Relaxed structures from a DFT study of a free-standing (001) film of 10 cation layers cut from rutile (P42/mnm) TiO2; 2×2 cell, with 2 H2O taken up on each face per 84 Å² cell

They can include metastable forms, forms that only their symmetry keeps from distorting, and reference structures, such as a clean host or a free molecule. Many lattices were held, and may come from another functional. Learned potentials proposed many of the starting structures, and made any amorphous part.

A film (8 H, 84 O and 40 Ti atoms), relaxed in r2SCAN+rVV10:
132
Lattice="9.1678 0 0 0 9.1678 0 0 0 31" pbc="T T F"
H 6.164 3.794 7.013
H 4.097 1.839 7.122
O 5.252 3.66 7.306
O 3.721 0.977 7.374
H 1.715 0.868 7.473
H 8.833 2.86 7.455
O 0.807 0.888 7.832
O 8.436 3.666 7.819
O 5.785 5.946 8.826
O 1.394 5.964 8.763
O 3.372 7.818 8.824
O 7.791 7.796 8.75
Ti 4.423 0.199 8.87
O 6.02 1.245 8.937
O 3.1 3.358 8.946
Ti 4.687 4.402 8.873
Ti 0.137 4.717 9.06
Ti 9.049 9.05 9.05
Ti 2.418 6.889 10
Ti 6.746 6.879 9.978
O 3.586 0.954 10.31
O 8.356 1.018 10.307
O 0.807 3.605 10.334
O 5.564 3.647 10.286
O 8.185 5.452 10.278
O 0.964 8.316 10.289
Ti 6.703 2.066 10.364
Ti 2.448 2.53 10.393
O 3.687 5.497 10.354
O 5.472 8.279 10.353
O 1.418 1.439 11.825
O 5.946 1.353 11.824
O 7.73 3.175 11.822
O 3.213 3.255 11.833
Ti 4.614 4.771 11.828
O 1.328 5.945 11.775
O 6 6.013 11.763
O 3.159 7.759 11.766
O 7.826 7.839 11.775
Ti 4.557 9.001 11.821
Ti 0.069 0.048 11.932
Ti 9.073 4.567 11.936
Ti 2.18 6.817 13.112
Ti 6.973 6.966 13.112
O 3.681 0.905 13.276
O 8.28 0.921 13.295
Ti 2.243 2.238 13.314
Ti 6.911 2.367 13.299
O 0.869 3.692 13.295
O 5.472 3.704 13.275
O 3.698 5.516 13.274
O 8.232 5.495 13.291
O 0.92 8.289 13.285
O 5.46 8.262 13.279
Ti 4.534 0.06 14.749
Ti 4.615 4.553 14.747
O 1.383 5.984 14.738
O 5.968 5.985 14.747
O 3.183 7.793 14.748
O 7.771 7.795 14.738
O 1.39 1.407 14.773
O 5.967 1.408 14.768
O 3.185 3.204 14.769
O 7.761 3.203 14.77
Ti 9.117 0.045 14.898
Ti 0.037 4.563 14.897
Ti 6.833 6.844 16.104
Ti 2.316 6.934 16.103
O 3.672 0.908 16.238
Ti 6.828 2.267 16.245
O 5.481 3.704 16.237
O 3.675 5.488 16.226
O 5.478 8.291 16.229
O 8.263 0.921 16.252
Ti 2.329 2.346 16.26
O 0.89 3.691 16.253
O 8.259 5.503 16.261
O 0.894 8.275 16.261
O 1.372 1.414 17.727
O 5.982 1.403 17.722
O 3.171 3.208 17.722
O 7.78 3.193 17.728
Ti 4.511 4.641 17.689
O 1.388 5.968 17.713
O 5.958 6.02 17.703
O 3.197 7.762 17.703
O 7.77 7.812 17.709
Ti 4.644 9.138 17.696
Ti 9.087 4.702 17.889
Ti 0.068 9.079 17.892
Ti 2.318 6.813 19.067
Ti 6.84 6.98 19.066
O 3.629 0.942 19.177
O 8.278 0.878 19.236
Ti 2.106 2.323 19.187
Ti 7.041 2.272 19.171
O 0.87 3.727 19.233
O 5.522 3.665 19.169
O 3.712 5.465 19.181
O 8.214 5.552 19.226
O 0.943 8.225 19.226
O 5.444 8.317 19.184
Ti 4.341 0.182 20.632
O 1.374 1.413 20.647
O 7.776 3.19 20.645
Ti 4.797 4.432 20.608
O 5.915 1.329 20.712
O 3.228 3.286 20.691
O 1.425 5.913 20.713
O 5.881 6.069 20.661
O 3.282 7.7 20.686
O 7.716 7.868 20.725
Ti 9.142 0.134 21.023
Ti 0.001 4.462 21.002
Ti 6.986 6.736 21.939
Ti 2.156 7.005 21.947
O 3.511 0.854 22.065
Ti 6.675 2.2 22.125
Ti 2.472 2.452 22.135
O 5.636 3.79 22.056
O 8.216 1.096 22.181
O 0.923 3.507 22.183
O 8.242 5.487 22.235
O 0.894 8.255 22.248
O 3.171 6.084 23.163
O 5.931 7.593 23.183
H 3.148 5.179 23.527
H 5.118 7.196 23.531
O 3.258 3.158 23.624
O 5.924 1.632 23.688
H 4.121 2.78 23.873
H 6.057 0.722 23.987

A film (8 H, 84 O and 40 Ti atoms), relaxed in r2SCAN+rVV10:
132
Lattice="9.1678 0 0 0 9.1678 0 0 0 31" pbc="T T F"
H 8.379 6.139 7.006
H 6.419 4.095 7.135
O 8.238 5.234 7.314
O 5.553 3.723 7.38
H 5.432 1.735 7.469
H 7.427 8.839 7.452
O 5.436 0.819 7.81
O 8.226 8.445 7.834
O 3.191 7.803 8.745
O 1.363 1.408 8.769
O 3.215 3.386 8.829
O 1.348 5.796 8.832
Ti 4.764 4.428 8.869
Ti 8.981 4.69 8.893
O 5.81 6.029 8.934
O 7.926 3.103 8.952
Ti 4.436 9.072 9.038
Ti 0.119 0.15 9.064
Ti 2.283 2.435 10.012
Ti 2.282 6.759 9.979
O 8.178 0.82 10.34
O 3.716 0.977 10.283
O 5.523 3.596 10.311
O 8.213 5.573 10.291
O 0.855 8.197 10.281
O 5.583 8.372 10.296
Ti 7.099 2.457 10.396
O 0.895 3.696 10.367
O 3.681 5.483 10.354
Ti 6.638 6.71 10.354
O 1.352 1.337 11.784
O 6.014 1.429 11.829
O 3.165 3.166 11.773
O 7.827 3.225 11.84
Ti 4.404 4.565 11.817
O 1.413 6.008 11.761
O 5.925 5.957 11.817
O 7.745 7.744 11.813
O 3.241 7.832 11.776
Ti 4.664 0.056 11.908
Ti 0.163 4.626 11.869
Ti 9.134 9.081 11.937
Ti 2.218 2.187 13.124
Ti 2.36 6.973 13.098
O 3.703 0.923 13.284
O 8.262 0.878 13.298
Ti 6.829 2.274 13.319
O 0.928 3.7 13.289
O 5.478 3.692 13.277
O 3.663 5.467 13.28
O 8.279 5.48 13.28
Ti 6.991 6.864 13.285
O 0.894 8.238 13.292
O 5.492 8.296 13.287
O 1.393 1.387 14.74
Ti 4.6 4.518 14.745
O 3.195 7.779 14.732
O 5.976 1.408 14.777
O 3.205 3.185 14.762
O 7.78 3.191 14.769
O 1.387 5.974 14.758
O 5.975 5.981 14.759
O 7.773 7.766 14.773
Ti 4.558 9.156 14.813
Ti 9.152 0.062 14.897
Ti 0.02 4.546 14.855
Ti 2.253 6.846 16.101
O 3.678 0.89 16.238
Ti 2.304 2.355 16.16
O 0.899 3.676 16.237
O 5.497 3.7 16.241
O 3.691 5.486 16.227
Ti 6.856 6.803 16.188
O 5.483 8.286 16.237
O 8.269 0.907 16.252
Ti 6.881 2.299 16.257
O 8.264 5.483 16.263
O 0.909 8.268 16.263
Ti 4.633 0 17.712
O 1.374 1.397 17.723
O 5.993 1.401 17.719
O 3.175 3.194 17.705
O 7.799 3.184 17.736
Ti 4.486 4.59 17.687
O 1.408 5.964 17.703
O 5.967 6.015 17.723
O 3.217 7.763 17.72
O 7.776 7.796 17.707
Ti 9.107 4.692 17.897
Ti 0.093 9.071 17.889
Ti 2.115 2.307 19.148
Ti 2.368 6.834 19.064
Ti 6.837 6.99 19.093
O 3.645 0.942 19.187
O 8.284 0.862 19.237
Ti 7.044 2.245 19.181
O 0.887 3.721 19.23
O 5.531 3.654 19.166
O 3.722 5.453 19.184
O 8.236 5.546 19.225
O 0.95 8.211 19.228
O 5.462 8.319 19.189
O 1.388 1.404 20.639
O 7.787 3.184 20.637
Ti 4.807 4.421 20.604
Ti 4.356 0.177 20.651
O 5.928 1.326 20.718
O 3.242 3.279 20.687
O 1.435 5.905 20.722
O 5.895 6.062 20.663
O 3.296 7.693 20.686
O 7.725 7.857 20.735
Ti 9.162 0.134 21.022
Ti 0.01 4.465 20.993
Ti 2.161 6.994 21.949
Ti 6.994 6.726 21.95
O 3.522 0.844 22.069
Ti 6.695 2.204 22.131
Ti 2.471 2.453 22.118
O 5.652 3.788 22.057
O 8.231 1.095 22.179
O 0.928 3.502 22.175
O 8.248 5.476 22.239
O 0.906 8.252 22.249
O 3.171 6.081 23.176
O 5.927 7.587 23.18
H 3.155 5.168 23.521
H 5.116 7.189 23.535
O 3.261 3.153 23.609
O 5.941 1.631 23.69
H 4.123 2.777 23.861
H 6.076 0.723 23.994

A film (8 H, 84 O and 40 Ti atoms), relaxed in r2SCAN+rVV10:
132
Lattice="9.1678 0 0 0 9.1678 0 0 0 30.3" pbc="T T F"
H 3.564 1.892 6.988
H 1.799 0.612 7.118
O 3.568 0.927 7.074
H 5.674 2.648 7.113
O 5.61 3.617 7.098
H 7.375 3.973 7.107
O 0.864 0.596 7.422
O 8.312 3.994 7.401
O 1.375 6.013 8.418
O 7.786 7.733 8.418
O 5.753 5.968 8.506
O 3.404 7.778 8.51
Ti 4.385 0.186 8.556
O 5.969 1.281 8.572
O 3.191 3.301 8.576
Ti 4.778 4.388 8.557
Ti 0.094 4.774 8.694
Ti 9.068 8.972 8.698
Ti 2.422 6.855 9.673
Ti 6.737 6.889 9.669
O 8.353 0.988 9.932
O 0.803 3.587 9.929
O 3.561 0.934 9.986
Ti 6.718 2.022 10.039
Ti 2.441 2.553 10.031
O 5.598 3.642 9.989
O 3.679 5.446 10.017
O 8.188 5.459 9.985
O 0.969 8.283 9.989
O 5.481 8.302 10.014
O 1.346 5.911 11.438
O 5.982 6.016 11.436
O 3.175 7.728 11.438
O 7.811 7.832 11.438
O 5.95 1.334 11.493
O 1.409 1.436 11.476
O 7.747 3.138 11.474
O 3.207 3.242 11.49
Ti 4.608 4.759 11.501
Ti 4.547 8.984 11.499
Ti 0.077 0.036 11.579
Ti 9.079 4.54 11.576
Ti 2.176 6.796 12.783
Ti 6.98 6.947 12.781
O 3.68 0.889 12.936
O 5.478 3.688 12.937
O 8.236 5.47 12.933
O 0.92 8.272 12.935
O 8.282 0.903 12.96
Ti 2.238 2.223 12.964
Ti 6.918 2.355 12.968
O 0.874 3.673 12.959
O 3.695 5.495 12.952
O 5.461 8.249 12.951
Ti 4.54 0.044 14.412
O 1.393 1.388 14.432
O 5.967 1.393 14.425
O 3.189 3.183 14.426
O 7.764 3.188 14.433
Ti 4.616 4.533 14.416
O 1.382 5.97 14.401
O 5.974 5.965 14.414
O 3.183 7.779 14.413
O 7.774 7.773 14.401
Ti 0.047 4.547 14.549
Ti 9.11 0.03 14.551
Ti 6.836 6.82 15.774
Ti 2.322 6.925 15.775
O 3.677 0.892 15.903
O 8.261 0.899 15.91
Ti 2.331 2.325 15.908
Ti 6.825 2.252 15.91
O 0.895 3.677 15.909
O 5.48 3.683 15.903
O 3.674 5.469 15.89
O 8.265 5.488 15.921
O 0.891 8.255 15.921
O 5.483 8.275 15.889
O 1.378 1.397 17.376
O 5.984 1.382 17.384
O 3.173 3.193 17.384
O 7.778 3.178 17.375
Ti 4.51 4.628 17.359
O 1.39 5.952 17.387
O 5.956 6 17.362
O 3.2 7.744 17.361
O 7.766 7.791 17.388
Ti 4.647 9.115 17.354
Ti 9.086 4.689 17.542
Ti 0.07 9.055 17.543
Ti 2.324 6.788 18.745
Ti 6.831 6.955 18.746
O 3.628 0.92 18.832
Ti 2.108 2.316 18.825
Ti 7.048 2.26 18.826
O 5.528 3.656 18.835
O 8.3 0.881 18.885
O 0.857 3.695 18.883
O 3.729 5.46 18.853
O 8.199 5.518 18.886
O 0.957 8.225 18.886
O 5.426 8.285 18.854
Ti 4.316 0.15 20.283
O 5.929 1.278 20.332
O 1.416 1.39 20.308
O 7.745 3.183 20.305
O 3.227 3.296 20.334
Ti 4.84 4.424 20.291
O 1.412 5.893 20.334
O 7.744 7.85 20.337
O 5.882 6.059 20.389
O 3.272 7.686 20.386
Ti 0.006 0.128 20.654
Ti 9.152 4.445 20.651
Ti 7.063 6.77 21.626
Ti 2.096 6.969 21.624
O 5.597 3.682 21.749
O 3.566 0.891 21.753
O 8.258 1.112 21.822
Ti 6.679 2.092 21.767
Ti 2.475 2.478 21.767
O 0.901 3.463 21.819
O 8.308 5.494 21.901
O 0.85 8.244 21.902
O 2.898 6.007 22.895
O 6.277 7.72 22.915
H 4.932 1.19 23.203
O 5.902 1.256 23.219
O 3.228 3.303 23.239
H 2.912 5.072 23.201
H 6.257 8.657 23.212
H 4.194 3.311 23.312
